Relaxed structures from a DFT study of one Ir atom on free-standing monolayer 1H-MoS2 with Re in place of one Mo

They can include metastable forms and reference structures, such as a clean host or a free molecule. Learned potentials proposed many of the starting structures, and made any amorphous part.

A slab (IrMo26ReS54, net moment 2 μB), relaxed in r2SCAN+rVV10:
82
Lattice="14.2758 8.2421 0 -14.2758 8.2421 0 0 0 17" pbc="T T F"
S -4.759 4.562 6.395
S -1.583 4.555 6.402
S 1.581 4.555 6.402
S 4.757 4.562 6.395
S -9.531 7.317 6.402
S -6.349 7.314 6.389
S -3.172 7.313 6.389
S -0.001 7.309 6.393
S 3.17 7.313 6.389
S 6.346 7.314 6.389
S 9.529 7.317 6.402
S -11.109 10.06 6.416
S -7.937 10.064 6.395
S -4.759 10.065 6.389
S -1.583 10.066 6.395
S 1.581 10.066 6.395
S 4.756 10.065 6.389
S 7.935 10.064 6.395
S 11.106 10.06 6.416
S -6.341 12.813 6.393
S -3.165 12.819 6.402
S -0.001 12.815 6.417
S 3.163 12.819 6.402
S 6.339 12.812 6.393
S -0.001 1.782 6.462
S -1.555 15.576 6.463
S 1.552 15.576 6.463
Mo -6.347 5.484 7.947
Mo -3.174 5.484 7.949
Mo 3.172 5.484 7.949
Mo 6.344 5.484 7.947
Mo -7.931 8.231 7.949
Mo -4.76 8.231 7.943
Mo -1.588 8.23 7.947
Mo 1.585 8.23 7.947
Mo 4.757 8.231 7.943
Mo 7.929 8.231 7.949
Mo -6.345 10.978 7.947
Mo -3.174 10.977 7.949
Mo 3.172 10.977 7.949
Mo 6.343 10.978 7.947
Mo -1.598 2.74 7.978
Mo 1.596 2.74 7.978
Mo -0.001 5.482 7.957
Mo -11.096 8.238 7.979
Mo 11.094 8.238 7.979
Mo -9.515 10.98 7.962
Mo -0.001 10.974 7.962
Mo 9.513 10.98 7.962
Mo -4.759 13.726 7.958
Mo -1.585 13.714 7.979
Mo 1.583 13.714 7.979
Mo 4.757 13.726 7.958
Re -0.001 16.473 7.961
S -4.763 4.574 9.508
S -1.595 4.585 9.518
S 1.593 4.585 9.518
S 4.761 4.574 9.508
S -9.499 7.313 9.518
S -6.342 7.316 9.502
S -3.176 7.318 9.502
S -0.001 7.319 9.506
S 3.174 7.318 9.502
S 6.34 7.316 9.502
S 9.497 7.313 9.518
S -11.094 10.069 9.534
S -7.925 10.062 9.508
S -4.761 10.059 9.502
S -1.591 10.056 9.508
S 1.589 10.056 9.508
S 4.759 10.059 9.502
S 7.922 10.062 9.508
S 11.091 10.069 9.534
S -6.349 12.808 9.506
S -3.185 12.794 9.518
S -0.001 12.797 9.534
S 3.182 12.794 9.518
S 6.347 12.808 9.506
S -0.001 1.954 9.649
S -1.704 15.49 9.651
S 1.701 15.49 9.651
Ir -0.001 16.472 10.611

A slab (IrMo26ReS54, net moment 2 μB), relaxed in r2SCAN+rVV10:
82
Lattice="14.2758 8.2421 0 -14.2758 8.2421 0 0 0 17" pbc="T T F"
S 4.781 4.588 6.543
S -6.335 7.31 6.547
S -7.911 10.073 6.539
S 0 1.81 6.611
S 3.186 1.838 6.556
S -1.582 4.537 6.584
S -4.756 4.554 6.575
S 1.593 4.57 6.551
S -12.688 7.338 6.641
S -9.502 7.308 6.559
S -3.163 7.302 6.551
S 0.009 7.311 6.55
S 3.188 7.326 6.551
S 6.368 7.339 6.573
S -4.746 10.067 6.553
S -1.577 10.068 6.574
S 1.604 10.072 6.57
S 4.753 10.09 6.578
S 7.942 10.069 6.596
S -6.314 12.835 6.579
S -3.166 12.829 6.62
S 6.329 12.814 6.575
S 3.114 12.852 6.635
S 9.581 7.34 6.676
S 11.118 10.011 6.674
S -0.023 12.826 6.665
S -1.546 15.56 6.874
Mo 1.603 2.757 8.122
Mo -9.514 5.503 8.14
Mo -6.347 5.49 8.119
Mo -3.169 5.482 8.124
Mo 0.012 5.486 8.114
Mo 3.186 5.49 8.102
Mo 6.352 5.496 8.119
Mo -7.913 8.242 8.103
Mo -4.751 8.227 8.104
Mo -1.58 8.218 8.109
Mo 1.597 8.225 8.112
Mo 4.761 8.244 8.121
Mo -11.051 8.252 8.12
Mo 0.023 10.947 8.14
Mo -9.491 10.998 8.097
Mo -6.336 10.98 8.11
Mo -3.179 10.965 8.133
Mo 3.163 10.982 8.146
Mo 6.341 10.991 8.139
Mo -1.573 2.741 8.183
Mo -4.764 2.754 8.164
Mo 7.923 8.245 8.163
Re -14.143 8.286 8.2
Mo -4.762 13.722 8.185
Mo 1.52 13.8 8.216
Mo 11.094 8.245 8.334
Mo -1.581 13.629 8.258
S 0.041 1.854 9.716
S 3.223 1.864 9.667
S -7.93 4.583 9.69
S -4.765 4.602 9.691
S -1.571 4.602 9.694
S 1.606 4.587 9.67
S 4.767 4.577 9.662
S -9.471 7.337 9.682
S -6.335 7.326 9.664
S -3.169 7.316 9.667
S 0.009 7.313 9.667
S 3.18 7.311 9.666
S 6.322 7.319 9.689
S -4.767 10.043 9.671
S -1.589 10.022 9.679
S 1.604 10.027 9.695
S -7.92 10.07 9.659
S 4.757 10.069 9.691
S 7.915 10.083 9.712
S -3.218 12.748 9.744
S -6.372 12.791 9.693
S 3.153 12.837 9.7
S -3.191 1.919 9.766
S 9.425 7.294 9.763
S -12.525 7.496 9.887
S -0.057 12.619 9.907
Ir -0.198 14.803 10.303
S 12.203 7.553 10.461

A slab (IrMo26ReS54, net moment 2 μB), relaxed in r2SCAN+rVV10:
82
Lattice="14.2758 8.2421 0 -14.2758 8.2421 0 0 0 17" pbc="T T F"
S -4.783 4.589 6.543
S -0.011 7.311 6.549
S 6.332 7.31 6.547
S 7.909 10.073 6.539
S -0.002 1.81 6.609
S 1.58 4.537 6.584
S -1.595 4.57 6.55
S 4.753 4.554 6.575
S -6.37 7.339 6.573
S -3.19 7.326 6.55
S 3.161 7.302 6.551
S 9.499 7.308 6.558
S 12.685 7.338 6.64
S -7.945 10.069 6.596
S -4.756 10.09 6.578
S -1.606 10.072 6.57
S 1.575 10.068 6.573
S 4.744 10.067 6.553
S 11.087 10.08 6.554
S -6.332 12.814 6.575
S 3.164 12.829 6.62
S 6.312 12.835 6.579
S -3.116 12.853 6.634
S -9.583 7.34 6.676
S -11.12 10.011 6.674
S 0.022 12.826 6.664
S 1.544 15.56 6.874
Mo -1.606 2.757 8.121
Mo -6.354 5.496 8.118
Mo -3.188 5.49 8.101
Mo -0.015 5.486 8.114
Mo 3.166 5.482 8.123
Mo 6.345 5.49 8.119
Mo 9.512 5.503 8.14
Mo -4.763 8.244 8.12
Mo -1.599 8.225 8.111
Mo 1.578 8.218 8.109
Mo 4.749 8.227 8.103
Mo 7.911 8.242 8.102
Mo 11.049 8.252 8.119
Mo -0.026 10.947 8.139
Mo -6.344 10.992 8.139
Mo -3.165 10.982 8.145
Mo 3.177 10.965 8.132
Mo 6.334 10.98 8.11
Mo 9.489 10.998 8.096
Mo 1.571 2.741 8.183
Mo 4.762 2.754 8.164
Mo -7.926 8.245 8.162
Re 14.141 8.287 8.199
Mo 4.76 13.722 8.185
Mo -1.522 13.801 8.216
Mo -11.096 8.246 8.334
Mo 1.579 13.629 8.258
S -3.225 1.864 9.666
S -0.044 1.853 9.715
S -4.769 4.577 9.661
S -1.608 4.587 9.669
S 1.568 4.602 9.694
S 4.763 4.602 9.691
S 7.928 4.583 9.69
S -6.324 7.319 9.688
S -3.182 7.311 9.666
S -0.012 7.313 9.667
S 3.166 7.317 9.667
S 6.333 7.327 9.663
S 9.468 7.338 9.682
S -1.606 10.027 9.694
S 1.587 10.022 9.678
S 4.765 10.043 9.671
S -7.917 10.084 9.712
S -4.759 10.07 9.691
S 7.918 10.07 9.659
S 3.216 12.748 9.744
S -3.155 12.837 9.699
S 6.37 12.791 9.693
S 3.188 1.919 9.766
S -9.427 7.294 9.763
S 12.522 7.496 9.885
S 0.055 12.619 9.906
Ir 0.196 14.804 10.302
S -12.204 7.551 10.461

A slab (IrMo26ReS54, net moment 2 μB), relaxed in r2SCAN+rVV10:
82
Lattice="14.2758 8.2421 0 -14.2758 8.2421 0 0 0 17" pbc="T T F"
S -12.501 7.217 6.58
S -9.451 7.307 6.721
S -7.942 10.073 6.748
S 1.581 10.083 6.748
S 3.222 12.772 6.721
S 3.123 1.869 6.807
S -7.879 4.548 6.764
S 1.558 4.566 6.843
S 4.746 4.573 6.765
S 7.924 4.586 6.78
S -6.317 7.3 6.756
S -3.166 7.32 6.784
S -0.01 7.328 6.78
S 3.165 7.329 6.752
S 6.353 7.323 6.784
S -4.766 10.078 6.752
S -1.589 10.087 6.765
S 4.795 10.062 6.756
S -0.058 12.844 6.807
S -3.176 12.851 6.843
S -4.72 4.527 6.851
S -1.592 4.561 6.89
S 9.529 7.339 6.89
S 7.994 10.065 6.851
S -0.024 1.868 6.974
S 12.645 7.328 6.974
S -3.098 1.788 7.078
Re -14.029 8.099 8.145
Mo -9.481 5.473 8.287
Mo -6.33 5.49 8.345
Mo 3.179 5.518 8.328
Mo 6.322 5.48 8.332
Mo -11.045 8.2 8.269
Mo -7.908 8.232 8.297
Mo 4.749 8.241 8.315
Mo -4.763 8.25 8.315
Mo -1.586 8.268 8.332
Mo 1.585 8.261 8.313
Mo -9.521 10.981 8.323
Mo -6.362 10.98 8.312
Mo -3.19 10.971 8.328
Mo 0.005 10.996 8.323
Mo 3.192 10.973 8.297
Mo 6.356 10.979 8.345
Mo 1.651 13.706 8.269
Mo -3.176 5.539 8.395
Mo 9.458 5.473 8.394
Mo -0.011 5.555 8.394
Mo 7.89 8.222 8.395
Mo -4.76 2.748 8.473
Mo 1.587 2.796 8.465
Mo -1.628 13.711 8.465
Mo -1.567 2.917 8.635
Mo 10.965 8.139 8.635
S -12.58 7.262 9.812
S -9.48 7.303 9.844
S 3.211 12.8 9.844
Ir -0.929 0.535 9.919
S -7.933 4.579 9.883
S 4.747 4.565 9.884
S 1.637 4.7 9.932
S -6.343 7.337 9.876
S 6.274 7.302 9.902
S -3.187 7.399 9.902
S 0.011 7.405 9.905
S 3.168 7.354 9.874
S -11.065 10.026 9.891
S -7.935 10.053 9.866
S -4.785 10.063 9.874
S -1.581 10.09 9.884
S 1.602 10.086 9.866
S 4.75 10.066 9.876
S -3.252 12.716 9.932
S -6.409 12.771 9.905
S 0.06 12.811 9.891
S -4.781 4.628 9.96
S -1.617 4.806 10.04
S 9.304 7.238 10.04
S 7.877 10.067 9.96
S -3.236 1.868 10.125
S 0.08 2.453 10.42
S -2.085 15.188 10.42

A slab (IrMo26ReS54, net moment 2 μB), relaxed in r2SCAN+rVV10:
82
Lattice="14.2758 8.2421 0 -14.2758 8.2421 0 0 0 17" pbc="T T F"
S -0.099 2.134 6.922
S -7.799 4.539 6.931
S 4.694 4.549 6.943
S -4.726 4.638 6.94
S 7.845 4.564 6.937
S 1.548 4.673 6.937
S -1.632 4.83 6.891
S -9.412 7.266 6.937
S -6.319 7.347 6.934
S 3.155 7.341 6.939
S 6.306 7.279 6.929
S 9.404 7.311 6.913
S 12.536 7.312 6.924
S -0.007 7.442 6.937
S -3.184 7.457 6.931
S 4.842 9.99 6.93
S -7.982 10.065 6.942
S -4.819 10.1 6.934
S 1.611 10.114 6.945
S 7.947 10.053 6.94
S -1.587 10.17 6.944
S 3.467 12.635 6.858
S -3.333 12.778 6.873
S 1.848 15.348 6.917
S 3.08 1.795 6.97
S -3.227 1.922 6.965
S 0.057 12.941 7.017
Ir -0.819 0.656 8.494
Mo 4.694 2.718 8.499
Mo -4.779 2.798 8.499
Mo 1.539 2.867 8.497
Mo -1.67 3.111 8.498
Mo -9.356 5.406 8.5
Mo -6.285 5.52 8.5
Mo 3.135 5.523 8.499
Mo 6.278 5.467 8.499
Mo 9.422 5.482 8.499
Mo -0.035 5.632 8.499
Mo -3.181 5.651 8.499
Mo -10.994 8.146 8.498
Mo -7.897 8.229 8.5
Mo 4.767 8.197 8.5
Mo 7.872 8.207 8.499
Mo 10.907 8.231 8.498
Mo -4.777 8.3 8.5
Mo 1.592 8.298 8.499
Mo -1.596 8.351 8.499
Mo 3.299 10.905 8.5
Mo -6.408 10.992 8.499
Mo -3.247 11.019 8.499
Mo 0.025 11.047 8.5
Mo 6.401 10.952 8.5
Mo 2.062 13.481 8.499
Mo -1.875 13.616 8.498
Re 0.177 15.05 8.495
S 3.079 1.795 10.025
S -3.226 1.921 10.032
S 0.057 12.94 9.98
S -0.099 2.131 10.069
S -7.799 4.54 10.069
S 4.694 4.549 10.055
S -4.725 4.638 10.059
S 7.845 4.565 10.062
S 1.548 4.672 10.06
S -1.631 4.828 10.106
S -9.414 7.267 10.062
S -6.319 7.347 10.066
S 3.155 7.341 10.06
S 6.307 7.278 10.07
S 9.406 7.312 10.084
S 12.538 7.313 10.068
S -0.007 7.442 10.061
S -3.183 7.457 10.068
S 4.842 9.99 10.07
S -7.983 10.065 10.056
S -4.819 10.1 10.065
S 1.61 10.114 10.055
S 7.948 10.053 10.059
S -1.587 10.17 10.054
S 3.466 12.636 10.142
S -3.332 12.779 10.125
S 1.843 15.35 10.077

A slab (IrMo26ReS54, net moment 2 μB), relaxed in r2SCAN+rVV10:
82
Lattice="14.2758 8.2421 0 -14.2758 8.2421 0 0 0 17" pbc="T T F"
S -12.201 7.555 6.539
Ir 0.202 14.803 6.699
S 12.528 7.496 7.116
S 0.06 12.62 7.096
S 3.193 1.92 7.233
S -9.422 7.294 7.237
S -3.221 1.864 7.333
S -0.039 1.855 7.284
S -4.765 4.578 7.338
S -1.604 4.588 7.329
S 1.573 4.602 7.306
S 4.768 4.603 7.309
S 7.932 4.583 7.31
S -6.32 7.319 7.311
S -3.177 7.312 7.334
S -0.007 7.314 7.333
S 3.171 7.317 7.333
S 6.338 7.327 7.336
S 9.473 7.338 7.318
S -1.602 10.027 7.306
S 1.591 10.023 7.322
S 4.769 10.044 7.329
S -7.912 10.084 7.288
S -4.755 10.07 7.309
S 7.922 10.07 7.341
S 3.22 12.749 7.256
S -3.15 12.837 7.301
S 6.374 12.791 7.307
Mo -11.092 8.246 8.666
Mo 1.584 13.629 8.745
Mo 1.575 2.741 8.816
Mo 4.766 2.755 8.836
Mo -7.921 8.246 8.838
Re 14.145 8.288 8.8
Mo 4.764 13.722 8.816
Mo -1.518 13.8 8.785
Mo -1.601 2.758 8.877
Mo -6.35 5.497 8.881
Mo -3.183 5.491 8.898
Mo -0.01 5.487 8.885
Mo 3.171 5.483 8.876
Mo 6.349 5.49 8.881
Mo 9.517 5.503 8.86
Mo -4.759 8.245 8.88
Mo -1.594 8.226 8.889
Mo 1.582 8.218 8.891
Mo 4.753 8.227 8.897
Mo 7.916 8.242 8.897
Mo 11.053 8.253 8.88
Mo -0.021 10.947 8.861
Mo -6.339 10.992 8.861
Mo -3.161 10.983 8.855
Mo 3.181 10.966 8.868
Mo 6.339 10.98 8.89
Mo 9.493 10.999 8.903
S 1.548 15.561 10.125
S -9.579 7.341 10.324
S -11.116 10.012 10.326
S 0.025 12.826 10.337
S -3.184 1.839 10.445
S 0.002 1.811 10.389
S 1.584 4.537 10.415
S -1.591 4.571 10.449
S 4.758 4.554 10.425
S -6.366 7.339 10.427
S -3.185 7.326 10.449
S 3.166 7.302 10.449
S 9.504 7.309 10.442
S 12.69 7.339 10.36
S -7.941 10.069 10.404
S -4.751 10.09 10.422
S -1.602 10.072 10.431
S 1.58 10.068 10.427
S 4.748 10.067 10.447
S -6.328 12.814 10.425
S 3.169 12.829 10.381
S 6.317 12.835 10.422
S -3.112 12.853 10.366
S -4.779 4.589 10.456
S -0.007 7.311 10.45
S 6.337 7.311 10.453
S 7.913 10.073 10.461
